Relaxed structures from a DFT study of Si on O's site in HfZrO4 (P21)

They can include metastable forms and reference structures, such as a clean host or a free molecule. Learned potentials proposed many of the starting structures, and made any amorphous part.

A periodic cell (Hf16O63SiZr16, charge +6), relaxed in DD-RSH-CAM:
96
Lattice="-0.0046 0 10.5321 10.0993 0 5.2652 -0.0023 10.1551 5.266" pbc="T T T"
O 0.012 1.273 1.186
Zr 1.211 2.582 2.517
O 2.887 3.289 3.36
O 0.193 1.218 3.769
O 0.133 6.316 3.768
O 5.251 1.255 3.922
O 0.214 3.767 4.018
O 7.907 0.771 4.543
O 2.722 0.937 4.593
Hf 3.914 2.609 5.101
Hf 1.095 0.021 5.449
Hf 1.135 5.033 5.372
O 7.329 3.431 5.971
O 2.312 3.482 6.089
O 4.961 6.447 6.396
O 4.895 1.245 6.59
O 4.926 3.865 6.586
O 0.064 8.903 6.737
O 2.424 6.216 6.781
O 7.368 0.928 7.109
O 7.258 5.852 7.106
O 2.115 0.843 7.155
Zr 6.345 2.652 7.565
Zr 1.165 2.55 7.699
Zr 1.168 7.558 7.813
Zr 6.216 7.575 7.843
Zr 3.812 5.048 7.911
Zr 8.879 5.069 7.987
Zr 3.836 10.033 8.553
O 2.777 3.357 8.661
O 7.869 3.407 8.66
O 7.807 8.431 8.737
O 2.692 8.389 8.841
O 5.118 6.213 9.019
O 0.104 6.325 9.043
O 0.18 1.247 9.089
O 5.224 3.615 9.22
O 0.132 3.786 9.312
O 0.046 8.854 9.373
O 2.682 5.845 9.537
O 5.145 8.75 9.605
O 2.937 0.735 9.743
O 7.873 0.92 9.674
O 7.825 5.915 9.701
Hf 8.925 2.55 10.325
Hf 3.767 2.682 10.357
Hf 8.893 7.55 10.351
Hf 3.735 7.343 10.481
Hf 6.287 4.938 10.564
Hf 1.133 5.04 10.631
Hf 6.297 10.102 10.824
O 5.058 1.178 10.916
O 7.328 3.312 11.295
O 2.238 3.461 11.354
O 7.508 8.499 11.48
O 2.473 8.695 11.464
O 4.994 6.2 11.639
O 9.871 1.272 11.693
O 9.976 6.337 11.708
O 4.897 3.657 11.896
O 9.961 3.809 11.904
O 2.397 6.101 12.087
O 2.906 0.839 12.195
O 5.098 8.789 12.209
O 7.347 5.811 12.264
O 7.248 0.731 12.38
Zr 6.318 2.49 12.989
Zr 6.409 7.428 12.998
Zr 1.123 7.537 12.957
Zr 3.585 9.81 13.058
Zr 3.888 5.001 13.19
Zr 8.912 5.008 13.252
Zr 8.925 10.141 13.299
O 7.893 3.28 13.898
O 2.686 8.251 13.958
O 7.576 8.672 14.191
O 5.099 6.436 14.298
O 5.249 3.868 14.524
O 0.109 8.853 14.629
O 2.708 5.71 14.793
O 7.753 6.016 14.837
O 4.748 9.192 15.028
Hf 8.937 2.497 15.635
Hf 3.638 7.267 15.607
Hf 8.898 7.559 15.644
Hf 1.065 10.136 15.843
Hf 6.237 5.154 15.888
Hf 6.583 9.918 15.885
Si 3.861 10.069 16.275
O 2.618 8.831 16.461
O 7.318 8.275 16.712
O 9.932 6.304 16.926
O 9.954 3.786 17.224
O 9.962 8.856 17.237
O 4.916 9.231 17.464
Zr 8.867 10.132 18.617

A periodic cell (Hf16O63SiZr16, charge +5, net moment 1 μB), relaxed in DD-RSH-CAM:
96
Lattice="-0.0046 0 10.5321 10.0993 0 5.2652 -0.0023 10.1551 5.266" pbc="T T T"
Zr 1.24 2.557 2.495
O 2.906 3.298 3.311
O 0.192 1.228 3.771
O 0.155 6.324 3.751
O 5.241 1.268 3.854
O 0.227 3.772 3.997
O 7.912 0.765 4.546
O 2.702 0.944 4.619
Hf 3.928 2.619 5.078
Hf 1.139 5.036 5.352
Hf 1.092 0.004 5.469
O 2.57 8.785 5.929
O 7.316 3.411 5.968
O 2.299 3.457 6.038
O 4.888 1.252 6.447
O 4.953 6.43 6.389
O 10.07 1.274 6.455
O 4.923 3.85 6.589
O 0.021 8.903 6.718
O 2.412 6.185 6.777
O 7.352 0.898 7.123
O 7.276 5.879 7.098
O 2.127 0.792 7.201
Zr 6.289 2.599 7.627
Zr 1.176 2.535 7.684
Zr 1.158 7.567 7.775
Zr 6.207 7.585 7.828
Zr 3.832 5.064 7.89
Zr 8.928 0.003 8.041
Zr 8.9 5.069 7.974
O 2.817 3.317 8.591
O 7.889 3.389 8.623
Zr 3.82 10.008 8.631
O 7.793 8.443 8.728
O 2.721 8.303 8.786
O 5.122 6.243 9.011
O 0.122 6.327 9.032
O 0.179 1.251 9.089
O 5.257 3.691 9.216
O 0.132 3.781 9.295
O 0.057 8.859 9.365
O 2.709 5.753 9.546
O 7.881 0.927 9.687
O 7.85 5.906 9.694
O 5.111 8.754 9.689
O 2.912 0.749 9.862
Hf 8.935 2.567 10.306
Hf 3.824 2.68 10.293
Hf 8.912 7.552 10.323
Hf 3.672 7.302 10.473
Hf 1.13 5.01 10.633
Hf 6.293 4.981 10.576
Hf 6.309 10.087 10.826
O 4.99 1.186 11.146
O 7.314 3.311 11.259
O 2.226 3.369 11.277
O 2.343 8.583 11.345
O 7.495 8.457 11.447
O 5.007 6.265 11.649
O 9.879 1.282 11.699
O 9.974 6.339 11.689
O 4.897 3.713 11.864
O 9.964 3.814 11.889
O 2.414 6.056 12.082
O 2.765 0.723 12.307
O 7.346 5.795 12.279
O 5.155 8.885 12.325
O 7.254 0.74 12.376
Zr 1.191 7.588 12.939
Zr 6.286 2.495 12.958
Zr 6.422 7.453 12.998
Zr 3.918 5.034 13.189
Zr 3.761 10.028 13.203
Zr 8.92 5.005 13.251
O 7.889 3.268 13.874
O 2.772 8.301 13.897
O 7.597 8.672 14.181
O 5.124 6.454 14.305
O 5.26 3.881 14.51
O 0.127 8.857 14.61
O 2.716 5.727 14.778
O 7.779 6 14.857
O 4.724 9.221 15.139
Hf 8.912 2.505 15.629
Hf 3.643 7.287 15.584
Hf 8.902 7.571 15.652
Hf 6.26 5.136 15.903
Hf 6.552 9.973 15.896
Hf 1.042 10.148 15.856
Si 3.806 10.057 16.39
O 7.282 8.303 16.679
O 9.952 6.311 16.917
O 9.973 3.787 17.213
O 9.925 8.862 17.244
O 4.862 9.183 17.541
Zr 8.872 10.145 18.612

A periodic cell (Hf16O63SiZr16, charge +4), relaxed in DD-RSH-CAM:
96
Lattice="-0.0046 0 10.5321 10.0993 0 5.2652 -0.0023 10.1551 5.266" pbc="T T T"
Zr 1.117 2.668 2.545
O 2.876 3.217 3.369
O 0.205 1.28 3.84
O 0.148 6.341 3.833
O 5.324 1.319 3.99
O 0.188 3.832 4.055
O 2.816 5.792 4.488
O 7.978 0.714 4.59
O 2.782 0.841 4.65
Hf 3.898 2.627 5.188
Hf 1.152 5.103 5.449
Hf 6.31 0.007 5.523
O 2.334 8.649 5.898
O 7.249 3.307 6.008
O 2.216 3.374 6.046
O 4.898 6.368 6.422
O 4.87 1.267 6.503
O 10.03 1.314 6.512
O 4.884 3.827 6.704
O 2.236 5.978 7.113
O 7.272 0.778 7.205
O 7.237 5.869 7.167
O 2.161 0.747 7.271
Zr 1.159 2.562 7.724
Zr 6.213 7.588 7.728
Zr 6.226 2.551 7.765
Zr 1.168 7.632 7.796
Zr 3.843 5.097 8.034
Zr 8.89 5.099 8.045
Zr 8.934 0.008 8.098
O 7.908 3.304 8.636
O 7.843 8.35 8.609
Zr 3.923 10.152 8.584
O 2.83 3.276 8.655
O 2.827 8.373 8.711
O 0.139 1.272 9.083
O 5.146 1.28 9.122
O 0.166 6.373 9.097
O 5.174 6.352 9.068
O 0.147 3.812 9.331
O 5.23 3.841 9.315
O 0.148 8.906 9.358
O 5.248 8.851 9.403
O 7.91 0.786 9.814
O 2.831 5.785 9.798
O 7.872 5.825 9.794
O 2.846 0.626 10.055
Hf 3.881 2.66 10.346
Hf 8.855 7.551 10.35
Hf 8.914 2.568 10.365
Hf 3.836 7.516 10.417
Hf 6.276 0.001 10.629
Hf 1.158 5.057 10.694
Hf 6.241 5.051 10.7
Hf 1.106 10.134 10.775
O 2.182 3.248 11.304
O 7.241 3.271 11.276
O 2.197 8.389 11.277
O 7.276 8.374 11.29
O 4.663 1.168 11.68
O 9.877 1.282 11.745
O 4.883 6.297 11.721
O 9.928 6.387 11.741
O 4.877 3.751 11.937
O 9.913 3.837 11.94
O 9.971 8.918 11.942
O 4.897 8.864 11.975
O 2.183 5.803 12.413
O 7.254 5.822 12.424
O 7.114 0.737 12.451
Zr 6.256 2.562 13.042
Zr 1.169 7.581 12.974
Zr 6.261 7.596 13.007
Zr 3.845 5.023 13.29
Zr 8.913 5.099 13.321
Zr 3.883 10.1 13.256
O 7.883 3.288 13.914
O 2.833 8.335 13.858
O 7.892 8.406 13.913
O 5.194 6.326 14.322
O 0.064 8.847 14.549
O 5.206 3.836 14.601
O 5.2 8.879 14.586
O 7.879 5.86 15.054
Hf 3.879 7.47 15.504
Hf 8.898 2.566 15.647
Hf 8.883 7.615 15.638
Hf 0.85 10.133 15.814
Hf 6.248 5.068 15.954
O 7.178 8.404 16.524
Si 3.359 10.055 16.737
O 9.918 6.354 16.971
O 4.653 8.976 17.112
O 9.901 3.838 17.225
O 9.886 8.887 17.225
Zr 8.816 10.142 18.55

A periodic cell (Hf16O63SiZr16, charge +3, net moment 1 μB), relaxed in DD-RSH-CAM:
96
Lattice="-0.0046 0 10.5321 10.0993 0 5.2652 -0.0023 10.1551 5.266" pbc="T T T"
Zr 1.147 2.621 2.516
O 2.873 3.247 3.371
O 0.18 1.277 3.842
O 0.153 6.339 3.829
O 5.322 1.329 3.987
O 0.183 3.822 4.065
O 2.823 5.808 4.504
O 7.958 0.719 4.576
O 2.754 0.878 4.695
Hf 3.888 2.623 5.181
Hf 1.154 5.098 5.441
Hf 6.283 0.007 5.501
O 2.333 8.639 5.933
O 7.242 3.306 6.008
O 2.218 3.382 6.057
O 4.894 6.362 6.426
O 4.856 1.269 6.504
O 9.938 1.321 6.505
O 4.884 3.823 6.708
O 2.226 5.965 7.13
O 7.243 0.76 7.205
O 7.24 5.866 7.172
O 2.147 0.743 7.299
Zr 1.157 2.565 7.731
Zr 6.207 7.6 7.722
Zr 6.223 2.543 7.765
Zr 1.165 7.638 7.785
Zr 3.84 5.092 8.037
Zr 8.899 5.089 8.046
Zr 8.921 0.013 8.096
O 7.902 3.302 8.632
O 7.86 8.344 8.599
Zr 3.893 10.144 8.577
O 2.835 3.263 8.658
O 2.831 8.355 8.714
O 0.138 1.283 9.099
O 5.15 1.28 9.117
O 5.179 6.34 9.065
O 0.169 6.374 9.095
O 0.146 3.819 9.329
O 5.227 3.832 9.322
O 5.275 8.823 9.386
O 0.154 8.907 9.357
O 7.899 0.782 9.811
O 2.839 5.777 9.807
O 7.88 5.824 9.799
O 2.883 0.59 10.043
Hf 8.865 7.563 10.341
Hf 3.883 2.643 10.359
Hf 8.914 2.564 10.359
Hf 3.848 7.519 10.415
Hf 0.856 0.014 10.593
Hf 6.246 5.049 10.697
Hf 1.159 5.06 10.7
Hf 1.109 10.145 10.773
O 2.178 3.256 11.286
O 7.238 3.272 11.27
O 2.202 8.395 11.277
O 7.277 8.374 11.28
O 4.687 1.179 11.687
O 4.892 6.301 11.722
O 9.933 6.391 11.733
O 9.878 1.288 11.751
O 4.87 3.758 11.942
O 9.912 3.839 11.945
O 9.957 8.919 11.941
O 4.886 8.867 11.954
O 7.127 0.733 12.448
O 2.189 5.817 12.415
O 7.256 5.821 12.425
Zr 6.24 2.549 13.037
Zr 1.172 7.594 12.98
Zr 6.263 7.607 12.993
Zr 3.845 5.034 13.303
Zr 8.913 5.101 13.32
Zr 3.879 10.107 13.26
O 7.876 3.289 13.903
O 2.848 8.328 13.859
O 7.907 8.387 13.902
O 5.206 6.332 14.326
O 5.233 8.878 14.541
O 5.207 3.843 14.604
O 0.088 8.855 14.56
O 7.888 5.849 15.063
Hf 3.901 7.501 15.501
Hf 8.885 2.572 15.64
Hf 8.89 7.616 15.638
Hf 6.252 10.154 15.901
Hf 6.246 5.071 15.96
O 7.194 8.401 16.517
Si 3.334 10.062 16.779
O 9.922 6.357 16.974
O 4.694 8.952 17.041
O 9.908 3.834 17.223
O 9.889 8.887 17.229
Zr 8.824 10.142 18.56

A periodic cell (Hf16O63SiZr16, charge +2), relaxed in DD-RSH-CAM:
96
Lattice="-0.0046 0 10.5321 10.0993 0 5.2652 -0.0023 10.1551 5.266" pbc="T T T"
Zr 1.191 2.955 2.404
Si 1.62 0.514 2.889
O 2.889 3.34 3.409
O 0.324 1.244 3.711
O 5.189 1.28 3.88
O 0.144 6.347 3.853
O 0.144 3.844 4.065
O 2.655 0.531 4.292
O 2.837 5.863 4.519
O 7.91 0.745 4.565
Hf 3.917 2.614 5.129
Hf 6.249 0.009 5.474
Hf 1.192 5.098 5.457
O 2.204 3.281 5.976
O 7.218 3.258 5.965
O 2.205 8.386 5.951
O 4.898 6.328 6.441
O 4.843 1.271 6.453
O 10.074 1.314 6.471
O 4.861 3.811 6.662
O 7.251 5.81 7.136
O 2.221 0.742 7.162
O 7.242 0.756 7.18
O 2.205 5.847 7.159
Zr 1.181 2.556 7.731
Zr 6.229 2.56 7.731
Zr 6.29 7.549 7.718
Zr 1.213 7.735 7.713
Zr 4.16 10.023 8.041
Zr 3.849 5.098 8.054
Zr 8.891 5.104 8.069
O 2.865 3.272 8.607
O 7.91 3.285 8.609
O 3.022 8.232 8.568
O 7.92 8.338 8.611
O 0.15 1.266 9.074
O 5.224 1.266 9.108
O 5.236 6.343 9.105
O 0.186 6.38 9.079
O 0.189 3.822 9.292
O 5.226 3.805 9.321
O 5.303 8.902 9.31
O 0.139 8.894 9.4
O 7.962 0.778 9.796
O 2.866 5.821 9.819
O 7.862 5.821 9.786
O 2.819 0.752 9.89
Hf 3.878 7.587 10.348
Hf 3.865 2.534 10.356
Hf 8.889 2.575 10.373
Hf 8.889 7.592 10.372
Hf 1.145 5.146 10.623
Hf 6.205 5.07 10.692
Hf 1.126 10.041 10.908
O 2.209 3.355 11.218
O 7.205 8.363 11.242
O 7.258 3.289 11.256
O 2.199 8.297 11.275
O 4.859 1.222 11.737
O 9.902 1.274 11.71
O 4.856 6.336 11.731
O 9.933 6.349 11.728
O 9.934 3.812 11.941
O 9.793 8.846 11.864
O 4.885 3.786 11.957
O 4.865 8.898 11.953
O 7.24 5.828 12.419
O 7.2 0.739 12.453
O 2.121 5.716 12.472
Zr 6.243 2.55 13.005
Zr 6.222 7.607 12.983
Zr 1.195 7.551 13.051
Zr 3.873 5.091 13.32
Zr 8.933 5.104 13.294
Zr 8.875 10.103 13.286
Zr 3.885 10.14 13.356
O 7.912 3.284 13.882
O 2.861 8.368 13.884
O 7.887 8.379 13.875
O 5.219 6.348 14.359
O 5.234 3.821 14.588
O 0.158 8.876 14.594
O 5.225 8.888 14.598
O 7.905 5.833 15.047
Hf 8.925 2.553 15.61
Hf 3.873 7.587 15.617
Hf 8.906 7.586 15.622
Hf 6.245 5.065 15.933
Hf 1.108 10.091 15.893
Hf 6.277 10.147 15.925
O 7.298 8.396 16.517
O 9.929 6.4 16.987
O 9.808 3.908 17.105
O 4.962 8.833 17.184
O 9.951 8.882 17.304
Zr 8.867 10.152 18.608

A periodic cell (Hf16O63SiZr16, charge +1, net moment 1 μB), relaxed in DD-RSH-CAM:
96
Lattice="-0.0046 0 10.5321 10.0993 0 5.2652 -0.0023 10.1551 5.266" pbc="T T T"
Zr 1.165 2.905 2.416
Si 1.749 0.474 2.861
O 2.869 3.345 3.397
O 0.366 1.242 3.757
O 0.147 6.354 3.846
O 5.23 1.304 3.887
O 0.136 3.846 4.069
O 2.702 0.594 4.358
O 2.837 5.859 4.525
O 7.902 0.743 4.552
Hf 3.902 2.588 5.109
Hf 6.247 0 5.472
Hf 1.192 5.097 5.458
O 2.187 8.38 5.947
O 2.2 3.276 5.976
O 7.209 3.261 5.959
O 4.888 6.321 6.444
O 4.837 1.264 6.451
O 9.958 1.331 6.45
O 4.859 3.8 6.667
O 7.247 5.811 7.137
O 2.204 0.74 7.176
O 7.242 0.739 7.184
O 2.201 5.833 7.162
Zr 6.229 2.542 7.725
Zr 1.177 2.555 7.734
Zr 6.279 7.553 7.725
Zr 1.216 7.743 7.721
Zr 4.197 10.047 8.013
Zr 3.848 5.089 8.056
Zr 8.892 5.107 8.067
O 2.863 3.262 8.61
O 7.912 3.279 8.598
O 3.01 8.2 8.58
O 7.923 8.335 8.605
O 0.147 1.275 9.081
O 5.214 1.261 9.097
O 5.238 6.324 9.101
O 0.186 6.374 9.083
O 0.184 3.825 9.295
O 5.224 3.794 9.327
O 5.299 8.864 9.347
O 0.123 8.88 9.407
O 7.974 0.782 9.787
O 2.87 5.798 9.826
O 7.864 5.816 9.785
O 2.811 0.746 9.906
Hf 3.873 7.593 10.348
Hf 3.857 2.528 10.361
Hf 8.895 2.573 10.369
Hf 8.89 7.594 10.368
Hf 1.145 5.141 10.635
Hf 6.201 5.072 10.69
Hf 1.125 10.073 10.871
O 2.197 3.344 11.227
O 7.26 3.296 11.245
O 7.2 8.346 11.236
O 2.198 8.323 11.27
O 4.903 1.239 11.708
O 9.901 1.283 11.719
O 4.859 6.336 11.73
O 9.931 6.346 11.724
O 9.933 3.815 11.946
O 9.77 8.836 11.858
O 4.879 3.79 11.96
O 4.866 8.898 11.969
O 7.22 0.745 12.44
O 7.239 5.825 12.42
O 2.133 5.754 12.461
Zr 6.247 2.552 12.998
Zr 1.19 7.575 13.04
Zr 6.232 7.616 12.986
Zr 8.878 0 13.343
Zr 3.866 5.099 13.319
Zr 8.933 5.109 13.294
Zr 8.942 10.128 13.282
Zr 3.875 10.139 13.351
O 7.904 3.296 13.868
O 2.864 8.362 13.883
O 7.888 8.385 13.874
O 5.215 6.354 14.362
O 5.214 3.828 14.588
O 0.16 8.889 14.602
O 5.224 8.891 14.595
O 7.897 5.83 15.048
Hf 8.91 2.558 15.606
Hf 3.869 7.597 15.62
Hf 8.899 7.587 15.618
Hf 6.229 5.063 15.935
Hf 1.087 10.11 15.94
Hf 6.292 10.143 15.912
O 7.305 8.398 16.522
O 9.925 6.403 16.989
O 9.812 3.911 17.111
O 4.968 8.814 17.155
O 9.953 8.895 17.297

A periodic cell (Hf16O63SiZr16), relaxed in DD-RSH-CAM:
96
Lattice="-0.0046 0 10.5321 10.0993 0 5.2652 -0.0023 10.1551 5.266" pbc="T T T"
Zr 1.171 2.835 2.404
Si 1.677 0.333 2.574
O 2.847 3.329 3.398
O 0.552 1.15 3.669
O 0.141 6.323 3.832
O 5.314 1.302 3.917
O 0.135 3.784 4.08
O 7.897 0.721 4.531
O 2.826 5.856 4.542
O 3.03 0.692 4.751
Hf 3.883 2.534 5.143
Hf 6.252 0.005 5.492
Hf 1.178 5.078 5.454
O 2.154 8.384 5.928
O 2.201 3.292 6
O 7.21 3.279 5.974
O 9.822 1.355 6.402
O 4.894 1.298 6.54
O 4.875 6.348 6.454
O 4.876 3.825 6.708
O 7.242 0.724 7.195
O 2.19 5.819 7.165
O 7.233 5.826 7.152
O 2.171 0.712 7.252
Zr 1.176 2.542 7.723
Zr 6.23 7.578 7.731
Zr 1.214 7.724 7.698
Zr 6.215 2.539 7.751
Zr 3.836 5.084 8.073
Zr 8.876 5.091 8.063
Zr 4.11 10.073 8.169
O 2.859 3.249 8.617
O 7.914 3.272 8.604
O 3.037 8.097 8.587
O 7.895 8.334 8.59
O 0.1 1.275 9.032
O 5.247 6.31 9.119
O 0.186 6.374 9.092
O 5.217 1.258 9.155
O 0.171 3.821 9.307
O 5.214 3.783 9.351
O 0.134 8.878 9.359
O 5.285 8.856 9.387
O 7.993 0.778 9.779
O 7.865 5.784 9.802
O 2.787 0.75 9.912
O 2.882 5.753 9.857
Hf 8.866 7.58 10.344
Hf 3.844 2.515 10.385
Hf 8.851 2.574 10.4
Hf 3.88 7.569 10.372
Hf 1.136 5.136 10.648
Hf 6.266 0.007 10.686
Hf 6.186 5.073 10.703
Hf 1.259 10.11 10.757
O 2.184 3.333 11.233
O 7.229 3.301 11.25
O 2.197 8.306 11.243
O 7.168 8.313 11.227
O 9.973 1.293 11.622
O 9.929 6.339 11.721
O 4.869 1.251 11.771
O 4.854 6.332 11.757
O 9.702 8.811 11.799
O 4.859 3.8 11.973
O 9.91 3.814 11.959
O 4.861 8.902 12.001
O 7.255 0.791 12.405
O 7.232 5.823 12.432
O 2.13 5.766 12.464
Zr 6.211 2.56 13.018
Zr 1.168 7.596 13.016
Zr 6.224 7.617 13.002
Zr 3.848 5.096 13.347
Zr 8.927 5.118 13.307
Zr 8.957 10.114 13.25
Zr 3.863 10.145 13.369
O 7.877 3.319 13.858
O 2.857 8.351 13.877
O 7.887 8.375 13.871
O 5.203 6.357 14.379
O 0.128 8.852 14.54
O 5.203 3.827 14.599
O 5.208 8.895 14.632
O 7.891 5.84 15.066
Hf 8.865 2.564 15.582
Hf 3.844 7.617 15.64
Hf 8.906 7.621 15.62
Hf 6.213 5.071 15.949
Hf 1.007 10.144 15.869
O 7.286 8.414 16.525
O 9.912 6.407 16.985
O 9.847 3.913 17.145
O 4.932 8.871 17.22
O 9.964 8.912 17.231
Zr 8.878 10.13 18.55

A periodic cell (Hf16O63SiZr16, charge -1, net moment 1 μB), relaxed in DD-RSH-CAM:
96
Lattice="-0.0046 0 10.5321 10.0993 0 5.2652 -0.0023 10.1551 5.266" pbc="T T T"
Si 1.863 0.326 2.393
Zr 1.143 2.767 2.469
O 2.849 3.325 3.397
O 0.16 6.364 3.833
O 5.344 1.317 3.933
O 0.196 1.356 3.884
O 0.138 3.869 4.083
O 7.919 0.711 4.536
O 2.853 5.825 4.54
O 3.011 0.707 4.731
Hf 3.882 2.532 5.13
Hf 1.22 0.005 5.432
Hf 6.275 0.006 5.503
Hf 1.186 5.104 5.459
O 2.106 8.266 5.859
O 2.195 3.285 5.993
O 7.207 3.268 5.968
O 9.832 1.348 6.399
O 4.876 6.335 6.447
O 4.898 1.292 6.533
O 4.878 3.815 6.712
O 2.158 0.723 7.224
O 7.259 0.732 7.198
O 2.188 5.798 7.18
O 7.237 5.811 7.153
Zr 1.176 2.548 7.725
Zr 6.246 7.561 7.728
Zr 1.231 7.737 7.696
Zr 6.227 2.532 7.762
Zr 9.021 0.014 8.017
Zr 3.842 5.083 8.079
Zr 8.9 5.108 8.071
Zr 4.204 10.075 8.149
O 2.857 3.251 8.624
O 7.913 3.295 8.604
O 3.051 8.077 8.579
O 7.906 8.325 8.579
O 0.117 1.287 9.054
O 5.2 1.257 9.137
O 5.254 6.297 9.113
O 0.195 6.379 9.099
O 0.177 3.827 9.312
O 5.209 3.777 9.357
O 5.311 8.835 9.399
O 0.123 8.891 9.358
O 7.912 0.771 9.797
O 7.876 5.803 9.805
O 2.795 0.742 9.859
O 2.889 5.737 9.868
Hf 8.885 7.6 10.343
Hf 3.833 2.511 10.389
Hf 8.913 2.545 10.363
Hf 3.876 7.57 10.372
Hf 1.146 5.115 10.671
Hf 6.208 5.056 10.703
O 7.234 3.283 11.245
O 2.19 8.341 11.21
O 7.186 8.312 11.231
O 2.175 3.314 11.262
O 9.925 1.285 11.713
O 4.871 6.328 11.745
O 9.924 6.354 11.729
O 4.887 1.256 11.754
O 9.727 8.85 11.803
O 4.858 3.796 11.971
O 9.924 3.821 11.956
O 4.871 8.898 11.991
O 7.221 0.75 12.435
O 7.238 5.809 12.44
O 2.151 5.804 12.454
Zr 6.236 2.567 12.998
Zr 1.168 7.624 12.981
Zr 6.242 7.62 13.001
Zr 3.85 5.088 13.335
Zr 8.941 5.121 13.309
Zr 3.855 10.152 13.34
O 7.897 3.308 13.856
O 2.861 8.349 13.853
O 7.9 8.37 13.869
O 5.21 6.354 14.367
O 0.129 8.869 14.506
O 5.21 3.83 14.592
O 5.205 8.891 14.612
O 7.897 5.827 15.066
Hf 8.877 2.566 15.597
Hf 3.849 7.6 15.621
Hf 8.906 7.622 15.611
Hf 1.027 10.14 15.833
Hf 6.216 5.062 15.949
Hf 6.252 10.151 15.937
O 7.273 8.385 16.514
O 9.915 6.4 16.989
O 9.844 3.898 17.16
O 4.931 8.846 17.205
O 9.945 8.916 17.198
Zr 8.885 10.149 18.542

A periodic cell (Hf16O63SiZr16, charge -2), relaxed in DD-RSH-CAM:
96
Lattice="-0.0046 0 10.5321 10.0993 0 5.2652 -0.0023 10.1551 5.266" pbc="T T T"
Si 1.819 0.266 2.413
Zr 1.142 2.708 2.503
O 2.862 3.3 3.393
O 0.169 6.381 3.826
O 5.356 1.324 3.928
O 0.061 1.437 3.942
O 0.139 3.897 4.094
O 7.93 0.717 4.53
O 2.872 5.798 4.539
O 3.096 0.709 4.798
Hf 3.9 2.536 5.141
Hf 1.241 0.029 5.334
Hf 6.281 0.016 5.489
Hf 1.19 5.118 5.456
O 2.076 8.166 5.799
O 2.197 3.286 5.984
O 7.222 3.278 5.972
O 9.871 1.345 6.385
O 4.876 6.335 6.444
O 4.931 1.303 6.542
O 4.894 3.818 6.728
O 2.16 0.73 7.202
O 7.286 0.749 7.178
O 2.182 5.773 7.189
O 7.243 5.829 7.155
Zr 1.179 2.539 7.714
Zr 6.235 7.583 7.726
Zr 1.233 7.735 7.676
Zr 6.248 2.525 7.774
Zr 3.858 0.011 8.049
Zr 9.057 0.03 8.025
Zr 3.843 5.081 8.086
Zr 8.912 5.114 8.074
Zr 4.155 10.087 8.144
O 2.857 3.248 8.625
O 7.901 3.33 8.623
O 3.066 8.04 8.553
O 7.904 8.334 8.572
O 0.133 1.293 9.053
O 5.194 1.266 9.129
O 5.26 6.299 9.109
O 0.196 6.381 9.098
O 0.178 3.83 9.319
O 5.199 3.782 9.373
O 5.307 8.843 9.383
O 0.089 8.882 9.362
O 2.815 0.739 9.823
O 7.861 0.793 9.799
O 7.884 5.815 9.814
O 2.892 5.732 9.873
Hf 8.894 7.616 10.334
Hf 3.828 2.513 10.396
Hf 8.904 2.571 10.391
Hf 3.879 7.576 10.361
Hf 6.241 0.006 10.67
Hf 1.152 5.104 10.684
Hf 6.21 5.065 10.704
O 7.186 8.317 11.219
O 2.187 8.354 11.173
O 2.176 3.319 11.272
O 7.205 3.301 11.259
O 9.922 1.29 11.721
O 4.872 6.335 11.737
O 9.917 6.354 11.729
O 4.889 1.268 11.75
O 9.729 8.848 11.794
O 4.85 3.803 11.981
O 9.924 3.827 11.961
O 4.876 8.905 11.974
O 7.225 0.754 12.436
O 2.162 5.828 12.449
O 7.238 5.814 12.446
Zr 6.235 2.566 13.005
Zr 6.245 7.631 12.995
Zr 1.165 7.65 12.957
Zr 8.909 0.009 13.264
Zr 3.847 5.083 13.331
Zr 8.944 5.126 13.317
O 2.864 8.355 13.83
O 7.906 3.306 13.857
O 7.892 8.367 13.867
O 5.21 6.36 14.36
O 0.131 8.874 14.483
O 5.222 3.838 14.598
O 5.206 8.898 14.597
O 7.897 5.824 15.07
Hf 8.896 2.559 15.604
Hf 3.857 7.596 15.607
Hf 8.896 7.627 15.616
Hf 1.087 10.115 15.826
Hf 6.224 5.063 15.96
O 7.255 8.387 16.509
O 9.918 6.397 16.988
O 9.849 3.888 17.177
O 4.906 8.848 17.194
O 9.939 8.922 17.173
